Relaxed structures: amorphous Co71B15Nb14

A learned potential made each cell by melting and quenching, and DFT then relaxed it at 0 K.

A cell of the glass, with its volume free (15 B, 71 Co and 14 Nb atoms), relaxed in r2SCAN:
100
Lattice="10.32 0 0 0 10.32 0 0 0 10.32" pbc="T T T"
Co 7.439 3.588 0.141
Co 2.133 0.348 0.413
Co 6.252 1.589 0.508
Co 4.884 3.611 0.522
Nb 9.79 4.433 0.538
B 7.635 0.16 0.6
Co 7.865 6.17 0.739
Co 3.681 5.923 0.834
Co 5.942 7.478 0.919
Co 3.467 8.445 1.127
Nb 0.773 8.613 1.128
Co 1.042 2.375 1.294
B 6.567 4.649 1.458
Co 1.396 6.166 1.498
Co 8.21 8.655 1.57
Co 3.999 1.564 1.677
Co 9.971 0.433 1.77
Nb 5.616 9.752 1.942
Co 9.089 2.704 2.333
Nb 3.007 3.766 2.313
Co 9.448 6.701 2.335
Co 7.705 0.885 2.413
B 4.791 7.325 2.426
Co 5.222 5.308 2.601
Co 8.036 4.702 2.779
Nb 5.967 2.747 2.872
Nb 2.258 0.385 2.992
Co 0.313 4.496 2.994
Co 3.107 6.53 3.1
Nb 7.021 7.195 3.442
Co 0.029 9.052 3.391
Co 0.85 6.759 3.809
Co 4.36 8.594 3.826
Co 0.019 1.268 3.925
B 2.052 5.017 4.033
Co 7.993 9.613 4.028
Co 5.84 0.354 4.305
Co 3.99 1.802 4.27
B 9.239 7.754 4.286
Co 1.683 2.9 4.355
Co 2.168 8.632 4.406
Co 7.86 1.788 4.565
Co 6.603 4.566 4.631
Co 9.437 3.387 4.651
Co 3.945 4.302 4.671
Co 8.972 5.833 4.793
Co 5.03 6.418 4.769
B 3.781 10.097 4.949
Co 2.743 6.479 5.411
Co 2.099 0.657 5.584
Co 5.988 2.35 5.787
Nb 9.977 10.08 5.785
Co 0.377 7.574 5.941
Co 8.128 8.095 5.893
Nb 5.73 8.677 5.903
Nb 0.809 4.858 5.998
Co 7.478 0.336 6.386
Co 0.448 2.319 6.405
Co 8.106 4.096 6.41
Co 6.915 6.175 6.393
B 8.738 2.016 6.483
Co 4.674 0.577 6.569
Nb 3.188 2.643 6.571
B 3.415 4.982 6.683
Co 5.411 4.283 6.785
Nb 2.546 8.723 6.955
Co 4.582 6.703 7.102
Co 9.156 6.355 7.225
B 1.188 0.653 7.382
Co 2.209 6.262 7.675
Co 9.132 8.708 7.828
Co 9.393 0.867 8.061
Co 7.336 2.529 8.074
Co 1.793 3.899 8.077
B 0.542 7.572 8.1
Co 4.686 9.085 8.142
Co 9.575 3.402 8.21
B 5.9 5.639 8.161
Co 2.993 0.599 8.264
Co 4.975 2.247 8.544
Nb 6.733 0.154 8.711
Co 3.973 4.679 8.718
Co 7.919 5.114 8.723
Nb 6.971 7.627 8.69
B 6.02 3.938 8.846
Co 0.268 5.513 8.792
Co 0.941 9.519 8.802
Co 1 1.933 9.021
Co 4.192 7.139 9.309
B 2.949 9.118 9.509
Co 1.882 7.252 9.716
Co 3.1 2.45 9.921
Co 9.554 7.225 9.913
Co 8.998 9.599 9.923
B 5.191 8.811 10.042
Co 4.422 0.29 10.087
Co 5.86 5.529 10.108
B 0.197 0.502 10.187
Co 8.908 1.794 10.269
Co 1.998 4.503 10.278

A cell of the glass, with its volume free (15 B, 71 Co and 14 Nb atoms), relaxed in r2SCAN:
100
Lattice="10.3087 0 0 0 10.3087 0 0 0 10.3087" pbc="T T T"
Co 3.118 7.084 0.093
Nb 3.837 4.338 0.419
Co 2.687 1.761 0.529
Co 4.218 9.735 0.631
Co 9.227 0.884 0.666
Co 8.727 4.342 0.725
Co 1.492 5.122 0.738
Co 9.748 8.7 0.737
Co 0.533 3.054 0.832
Co 1.664 9.862 0.782
Co 1.131 7.274 1.335
Nb 5.165 7.039 1.372
Co 6.09 3.291 1.637
B 6.998 5.243 1.563
B 4.294 2.324 1.659
Co 5.703 0.902 1.801
Nb 7.407 9.31 1.82
Co 9.291 6.337 1.932
B 9.424 2.987 2.182
Co 7.848 1.873 2.255
Co 2.963 8.273 2.398
Co 2.753 3.284 2.523
Co 3.044 5.856 2.454
Nb 0.915 1.485 2.573
Co 3.211 0.439 2.681
Co 7.085 6.74 2.947
Co 0.85 9.22 2.92
Co 5.035 9.253 2.895
Co 8.164 4.34 3.011
Nb 0.594 4.526 3.129
Co 9.2 0.133 3.344
Nb 5.417 4.8 3.383
Co 9.006 8.112 3.373
Co 0.929 7.027 3.63
Co 4.681 2.191 3.709
Co 6.874 0.576 3.992
Co 4.58 7.112 4.06
Co 9.368 2.269 4.255
Co 6.869 2.853 4.25
B 2.751 6.451 4.382
Co 6.483 8.549 4.415
Co 9.054 6.031 4.472
B 2.946 1.154 4.566
Co 3.3 4.449 4.631
Co 0.962 0.405 4.844
B 8.205 9.467 4.79
Co 1.642 2.774 4.869
B 7.548 4.595 4.9
Nb 2.771 8.797 5.022
Co 4.726 0.145 5.075
Co 6.4 6.329 5.325
Co 10.202 8.423 5.335
Co 1.277 5.578 5.452
B 5.943 1.756 5.648
Co 9.921 4.025 5.604
Co 4.036 2.558 6.007
Co 9.25 0.261 6.092
Co 5.814 4.149 6.084
Co 7.984 7.838 6.061
B 9.81 6.433 6.259
Co 6.861 10.289 6.317
Co 5.382 8.225 6.431
Co 2.724 0.641 6.514
Co 8.129 5.368 6.648
Nb 3.906 6.177 6.567
Nb 8.049 2.702 6.657
Co 2.311 3.999 6.874
Co 1.308 7.258 6.926
Co 0.955 9.562 7.104
Nb 0.603 1.938 7.195
Co 3.094 8.491 7.622
Co 5.906 2.186 7.694
Co 0.195 4.987 7.711
Nb 4.803 0.034 7.857
Co 6.257 6.266 7.923
B 6.62 4.186 8.047
Nb 9.391 7.842 8.109
Co 4.553 4.253 8.231
Co 7.052 8.751 8.174
Co 8.083 0.625 8.286
Co 3.406 2.214 8.287
Co 2.329 5.788 8.626
Co 8.389 4.873 8.816
Co 2.274 0.309 8.889
Co 9.639 2.618 9.101
Co 1.749 3.504 9.129
Co 4.995 8.041 9.077
Co 10.164 10.249 9.054
B 4.651 6.04 9.285
Co 1.262 8.23 9.283
B 3.14 8.933 9.56
B 0.004 4.451 9.671
Nb 7.284 2.533 9.767
B 8.276 9.376 9.784
Co 10.053 6.385 9.931
B 0.863 1.476 9.95
Co 4.929 1.863 10.003
Co 6.209 4.9 10.037
Co 6.412 10.179 10.005
Nb 7.568 7.062 10.228

A cell of the glass, with its volume free (15 B, 71 Co and 14 Nb atoms), relaxed in r2SCAN:
100
Lattice="10.3061 0 0 0 10.3061 0 0 0 10.3061" pbc="T T T"
Co 5.969 7.125 0.063
Co 7.37 9.25 0.098
Co 5.134 2.304 0.166
Nb 4.776 9.6 0.153
Nb 3.507 5.352 0.28
Co 9.827 3.058 0.373
Co 6.155 4.696 0.365
Co 7.526 2.724 0.513
Co 0.263 5.241 0.465
Co 8.499 6.925 0.495
Nb 1.374 7.438 0.487
Co 9.002 0.677 0.623
Co 2.805 1.006 0.973
B 2.657 9.292 1.269
Co 0.682 9.768 1.332
B 4.766 3.858 1.592
B 6.954 6.13 1.595
Co 3.819 7.621 1.606
Co 8.516 4.835 1.74
Co 2.728 3.411 1.85
Nb 6.822 0.654 1.996
Co 0.721 1.742 2.026
Co 6.251 8.289 2.034
Co 8.694 8.732 2.003
Co 4.729 1.972 2.394
Co 2.161 5.748 2.414
Co 5.148 6 2.409
Co 8.828 2.485 2.534
Co 0.423 4.031 2.549
Co 10.003 6.61 2.5
Co 4.132 9.84 2.613
B 2.069 10.138 2.787
Nb 6.613 3.909 3.007
B 0.144 8.806 2.966
Co 1.946 8.115 3.058
Co 9.409 0.295 3.268
Co 7.454 6.721 3.434
Co 4.029 4.288 3.54
Nb 2.723 1.731 3.798
Co 7.333 9.364 3.954
Co 5.208 8.113 4.126
Co 1.916 4.138 4.374
Co 0.826 6.085 4.445
Co 3.336 6.459 4.391
Co 5.295 0.351 4.495
Nb 9.096 4.561 4.454
Co 0.098 2.146 4.627
Co 5.182 2.578 4.607
Nb 7.601 1.668 4.716
Co 0.957 9.984 4.67
Co 5.617 5.785 4.816
Nb 9.369 7.987 4.777
Co 3.24 9.348 4.769
B 6.864 7.835 5.263
Co 1.679 7.794 5.672
B 1.893 2.751 5.767
Co 6.858 3.855 5.774
Co 9.105 0.073 5.931
Co 7.67 6.148 5.874
Co 3.336 1.388 6.083
Co 6.856 9.733 6.274
Nb 4.188 4.03 6.352
Co 2.185 5.585 6.425
Co 0.448 3.98 6.466
Co 8.906 2.651 6.63
Co 4.684 9.79 6.608
Co 10.061 6.215 6.686
Nb 4.343 7.255 6.674
Co 5.697 1.694 6.751
B 8.519 4.641 6.82
B 6.099 5.408 6.832
Co 2.364 9.539 6.999
Nb 0.763 1.119 7.08
Co 8.202 7.998 7.094
B 7.582 1.257 7.248
Co 0.1 8.803 7.266
Co 2.274 3.034 7.71
Co 1.774 7.371 8.068
B 3.267 5.694 8.159
Nb 6.772 3.489 8.332
B 3.866 9.133 8.314
Co 8.33 9.982 8.305
Co 5.999 8.518 8.372
Nb 3.758 1.226 8.533
Co 9.376 4.39 8.529
Co 5.223 5.777 8.535
Co 7.524 6.035 8.478
B 0.429 3.003 8.592
Co 1.386 5.083 8.714
Co 8.91 1.894 8.841
Co 9.851 6.783 8.886
Co 4.138 3.726 8.962
B 7.944 7.915 9.092
Co 6.564 0.987 9.218
Co 3.708 7.486 9.372
Co 2.16 9.531 9.492
Co 0.774 1.123 9.738
Co 9.888 9.005 9.654
Co 1.947 3.09 10.095
B 8.222 4.736 10.056

A cell of the glass, with its volume free (15 B, 71 Co and 14 Nb atoms), relaxed in r2SCAN:
100
Lattice="10.335 0 0 0 10.335 0 0 0 10.335" pbc="T T T"
Co 3.129 8.868 0.024
Co 3.256 2.559 0.108
Co 8.277 7.776 0.202
Co 5.737 2.597 0.402
Co 7.463 3.947 0.43
Nb 7.202 0.078 0.506
Co 9.932 4.236 0.628
Co 9.007 1.913 0.728
Co 1.056 2.398 0.804
Co 5.724 8.51 0.85
Co 4.217 6.683 1.07
Co 9.769 9.392 1.207
Nb 4.331 0.64 1.302
Co 10.088 6.633 1.363
B 6.699 6.903 1.399
Nb 2.074 4.725 1.482
Co 5.62 5.004 1.574
Co 2.038 7.386 1.588
B 0.143 0.912 1.753
Co 1.79 9.805 1.811
Co 4.281 3.339 2.17
Nb 8.081 5.306 2.319
Co 3.905 8.727 2.407
B 0.03 4.957 2.541
B 0.391 8.151 2.603
Co 8.58 0.483 2.663
Nb 6.818 2.34 2.665
Co 2.277 2.191 2.764
Nb 8.165 8.24 2.769
Nb 9.714 2.821 3.079
Co 6.028 9.937 3.128
Co 3.568 5.565 3.21
Nb 5.589 7.133 3.44
Co 0.771 0.41 3.66
Co 3.222 0.167 3.812
Co 10.253 6.489 3.758
Co 4.613 1.974 4.047
B 3.352 3.624 4.023
Co 1.321 4.23 4.026
Co 5.642 4.57 3.999
Nb 2.284 7.816 4.146
B 7.666 3.99 4.172
Co 10.128 8.838 4.466
Co 7.739 6.232 4.663
Co 8.566 0.241 4.862
B 6.362 2.843 4.912
Co 4.59 8.974 4.914
Co 6.252 0.738 5.174
Co 9.494 4.65 5.16
B 2.841 4.814 5.198
Co 8.314 2.487 5.293
Co 0.181 1.771 5.415
Co 2.493 2.083 5.391
Co 4.101 6.329 5.468
Co 1.355 6.054 5.737
B 6.068 6.394 5.744
Nb 7.368 8.552 5.686
Co 1.829 9.925 5.687
Co 9.565 7.135 5.957
Co 6.955 4.489 6.077
Nb 4.553 3.634 6.288
B 0.981 8.092 6.321
Nb 4.09 0.486 6.716
Co 9.902 9.643 6.692
Nb 0.998 3.726 6.867
Co 2.938 7.787 6.864
Co 6.654 2.224 6.97
Co 5.262 8.259 7.03
B 9.595 5.522 7.121
Co 9.008 1.332 7.204
Co 7.642 6.338 7.343
Co 8.776 3.728 7.405
Co 1.26 1.08 7.461
Co 2.937 5.329 7.462
Co 5.311 5.9 7.574
Co 7.031 10.323 7.627
Co 3.095 2.708 7.953
Co 0.795 6.514 8.008
Co 1.496 9.134 8.147
Co 9.245 8.007 8.167
B 3.588 8.997 8.326
Co 6.672 4.156 8.485
Co 5.183 1.799 8.737
Co 6.966 8.222 8.718
Co 3.056 0.539 9.049
Co 10.117 2.33 9
Co 7.62 2.01 9.095
Co 9.133 10.15 9.133
B 1.707 2.116 9.239
Co 9.089 5.697 9.219
Co 4.646 7.423 9.165
Co 5.224 9.822 9.164
Co 1.585 4.233 9.323
B 8.761 3.667 9.39
Nb 4.294 4.552 9.552
Co 2.543 6.564 9.591
Co 6.537 6.13 9.894
Co 0.523 8.088 9.943
Co 0.916 0.24 10.04
B 0.663 5.928 10.075
